Relaxed crystal structures

Sr4SiSe2 (P63/mmc), relaxed in r2SCAN:
{"group": "P6_3/mmc", "cell": {"a": 5.01, "c": 20.367}, "sites": [["Sr", "2a", 0, 0, 0], ["Sr", "2c", "1/3", "2/3", 0.25], ["Sr", "4f", "1/3", "2/3", 0.6478], ["Si", "2b", 0, 0, 0.25], ["Se", "4f", "1/3", "2/3", 0.0764]]}

Sr4SiSe2 (Pnma), relaxed in r2SCAN:
{"group": "Pnma", "cell": {"a": 12.875, "b": 4.515, "c": 15.837}, "sites": [["Si", "4c", 0.7365, 0.25, 0.6535], ["Se", "4c", 0.4329, 0.25, 0.0982], ["Se", "4c", 0.3958, 0.25, 0.6067], ["Sr", "4c", 0.2376, 0.25, 0.2053], ["Sr", "4c", 0.1602, 0.25, 0.4736], ["Sr", "4c", 0.4884, 0.25, 0.7907], ["Sr", "4c", 0.4258, 0.25, 0.412]]}

Sr4SiSe2 (P21/m), relaxed in r2SCAN:
{"group": "P2_1/m", "cell": {"a": 8.56, "b": 4.677, "c": 56.564, "beta": 90.49}, "sites": [["Sr", "2e", 0.6462, 0.25, 0.0127], ["Si", "2e", 0.2574, 0.25, 0.0205], ["Sr", "2e", 0.9769, 0.75, 0.0296], ["Sr", "2e", 0.4768, 0.75, 0.0574], ["Si", "2e", 0.7603, 0.25, 0.0662], ["Sr", "2e", 0.1484, 0.25, 0.0741], ["Sr", "2e", 0.8592, 0.75, 0.0996], ["Si", "2e", 0.2501, 0.75, 0.1065], ["Sr", "2e", 0.5302, 0.25, 0.1165], ["Sr", "2e", 0.0231, 0.25, 0.1445], ["Si", "2e", 0.7477, 0.75, 0.1542], ["Sr", "2e", 0.3697, 0.75, 0.1594], ["Sr", "2e", 0.6389, 0.25, 0.1902], ["Si", "2e", 0.2564, 0.25, 0.19], ["Sr", "2e", 0.0354, 0.75, 0.201], ["Sr", "2e", 0.351, 0.25, 0.2461], ["Sr", "2e", 0.865, 0.25, 0.2558], ["Se", "2e", 0.1051, 0.75, 0.2543], ["Se", "2e", 0.6258, 0.75, 0.2454], ["Se", "2e", 0.3658, 0.25, 0.3051], ["Se", "2e", 0.8611, 0.25, 0.3082], ["Sr", "2e", 0.1178, 0.75, 0.3077], ["Sr", "2e", 0.6097, 0.75, 0.3053], ["Sr", "2e", 0.3681, 0.25, 0.3614], ["Sr", "2e", 0.8657, 0.25, 0.3625], ["Se", "2e", 0.1175, 0.75, 0.3624], ["Se", "2e", 0.6161, 0.75, 0.3614], ["Se", "2e", 0.3704, 0.25, 0.417], ["Se", "2e", 0.8698, 0.25, 0.4174], ["Sr", "2e", 0.1207, 0.75, 0.4173], ["Sr", "2e", 0.6194, 0.75, 0.417], ["Sr", "2e", 0.3736, 0.25, 0.4723], ["Sr", "2e", 0.8731, 0.25, 0.4724], ["Se", "2e", 0.1235, 0.75, 0.4724], ["Se", "2e", 0.6232, 0.75, 0.4723]]}

Sr4SiSe2 (C2/m), relaxed in r2SCAN:
{"group": "C2/m", "cell": {"a": 115.14, "b": 4.615, "c": 8.604, "beta": 91.12}, "sites": [["Sr", "4i", 0.7445, 0, 0.649], ["Si", "4i", 0.7386, 0, 0.259], ["Sr", "4i", 0.2349, 0, 0.9737], ["Sr", "4i", 0.2219, 0, 0.4738], ["Si", "4i", 0.7184, 0, 0.7554], ["Sr", "4i", 0.712, 0, 0.1424], ["Sr", "4i", 0.2015, 0, 0.8302], ["Si", "4i", 0.1943, 0, 0.2164], ["Sr", "4i", 0.6907, 0, 0.4985], ["Sr", "4i", 0.6793, 0, 0.0029], ["Si", "4i", 0.176, 0, 0.706], ["Sr", "4i", 0.1656, 0, 0.3289], ["Sr", "4i", 0.6588, 0, 0.6716], ["Si", "4i", 0.6467, 0, 0.3042], ["Sr", "4i", 0.1377, 0, 1.0453], ["Sr", "4i", 0.1348, 0, 0.5221], ["Se", "4i", 0.6347, 0, 0.7883], ["Se", "4i", 0.1093, 0, 0.0336], ["Se", "4i", 0.1083, 0, 0.5247], ["Sr", "4i", 0.6086, 0, 0.2764], ["Sr", "4i", 0.6085, 0, 0.7813], ["Sr", "4i", 0.0817, 0, 0.022], ["Sr", "4i", 0.0813, 0, 0.5213], ["Se", "4i", 0.5816, 0, 0.2711], ["Se", "4i", 0.5815, 0, 0.7721], ["Se", "4i", 0.0544, 0, 0.0146], ["Se", "4i", 0.0543, 0, 0.5142], ["Sr", "4i", 0.5543, 0, 0.264], ["Sr", "4i", 0.5543, 0, 0.7648], ["Sr", "4i", 0.0272, 0, 0.0072], ["Sr", "4i", 0.0271, 0, 0.5071], ["Se", "4i", 0.5272, 0, 0.2571], ["Se", "4i", 0.5272, 0, 0.7573], ["Se", "2a", 0, 0, 0], ["Se", "2c", 0, 0, 0.5], ["Sr", "4i", 0.5, 0, 0.2499]]}

Sr4SiSe2 (C2/m), no spin, relaxed in r2SCAN:
{"group": "C2/m", "cell": {"a": 24.864, "b": 4.502, "c": 8.662, "beta": 95.09}, "sites": [["Se", "2a", 0, 0, 0], ["Se", "2c", 0, 0, 0.5], ["Sr", "4i", 0.4994, 0, 0.248], ["Sr", "4i", 0.1283, 0, 0.0414], ["Sr", "4i", 0.1224, 0, 0.5189], ["Se", "4i", 0.6248, 0, 0.7824], ["Si", "4i", 0.6696, 0, 0.3052], ["Sr", "4i", 0.7427, 0, 0.6909]]}

Sr4SiSe2 (Amm2), relaxed in r2SCAN:
{"group": "Amm2", "cell": {"a": 4.602, "b": 114.685, "c": 8.644}, "sites": [["Se", "2a", 0, 0, 0], ["Se", "2a", 0, 0, 0.5], ["Sr", "2b", 0.5, 0, 0.2499], ["Sr", "2b", 0.5, 0, 0.7501], ["Sr", "4d", 0, 0.0273, 0], ["Sr", "4d", 0, 0.0272, 0.4999], ["Se", "4e", 0.5, 0.0273, 0.2499], ["Se", "4e", 0.5, 0.0273, 0.7501], ["Se", "4d", 0, 0.0546, 0.0001], ["Se", "4d", 0, 0.0545, 0.4998], ["Sr", "4e", 0.5, 0.0545, 0.2496], ["Sr", "4e", 0.5, 0.0545, 0.7503], ["Sr", "4d", 0, 0.0819, 0.0001], ["Sr", "4d", 0, 0.0816, 0.4996], ["Se", "4e", 0.5, 0.0819, 0.2493], ["Se", "4e", 0.5, 0.0818, 0.7503], ["Se", "4d", 0, 0.1096, 0.004], ["Se", "4d", 0, 0.1087, 0.4959], ["Sr", "4e", 0.5, 0.109, 0.2475], ["Sr", "4e", 0.5, 0.109, 0.7519], ["Sr", "4d", 0, 0.1353, 0.4862], ["Se", "4e", 0.5, 0.1353, 0.7517], ["Sr", "4d", 0, 0.1378, 0.0085], ["Si", "4e", 0.5, 0.1468, 0.2646], ["Sr", "4e", 0.5, 0.1596, 0.6285], ["Sr", "4d", 0, 0.1659, 0.2772], ["Si", "4d", 0, 0.1771, 0.6456], ["Sr", "4e", 0.5, 0.1809, 0.9522], ["Sr", "4e", 0.5, 0.1909, 0.4297], ["Si", "4d", 0, 0.1958, 0.1467], ["Sr", "4d", 0, 0.2022, 0.7747], ["Si", "4e", 0.5, 0.2187, 0.6422], ["Sr", "4d", 0, 0.2178, 0.3879], ["Sr", "4e", 0.5, 0.2181, 0.062], ["Sr", "4d", 0, 0.2349, 0.7722], ["Si", "4d", 0, 0.2389, 0.1428], ["Sr", "4e", 0.5, 0.2444, 0.4394]]}

Sr4SiSe2 (Pmmn), relaxed in r2SCAN:
{"group": "Pmmn", "origin": 2, "cell": {"a": 4.305, "b": 4.555, "c": 48.223}, "sites": [["Sr", "2a", 0.25, 0.25, 0.0325], ["Sr", "2a", 0.25, 0.25, 0.1622], ["Sr", "2a", 0.25, 0.25, 0.29], ["Sr", "2a", 0.25, 0.25, 0.7716], ["Sr", "2a", 0.25, 0.25, 0.9024], ["Sr", "2b", 0.25, 0.75, 0.4104], ["Sr", "2b", 0.25, 0.75, 0.5302], ["Sr", "2b", 0.25, 0.75, 0.645], ["Si", "2a", 0.25, 0.25, 0.6933], ["Si", "2b", 0.25, 0.75, 0.3363], ["Se", "2a", 0.25, 0.25, 0.0975], ["Se", "2a", 0.25, 0.25, 0.2266], ["Se", "2a", 0.25, 0.25, 0.837], ["Se", "2a", 0.25, 0.25, 0.9674]]}

SrSi (Cmcm), no spin, relaxed in r2SCAN:
{"group": "Cmcm", "cell": {"a": 4.825, "b": 11.321, "c": 4.054}, "sites": [["Sr", "4c", 0, 0.1385, 0.25], ["Si", "4c", 0, 0.4363, 0.25]]}
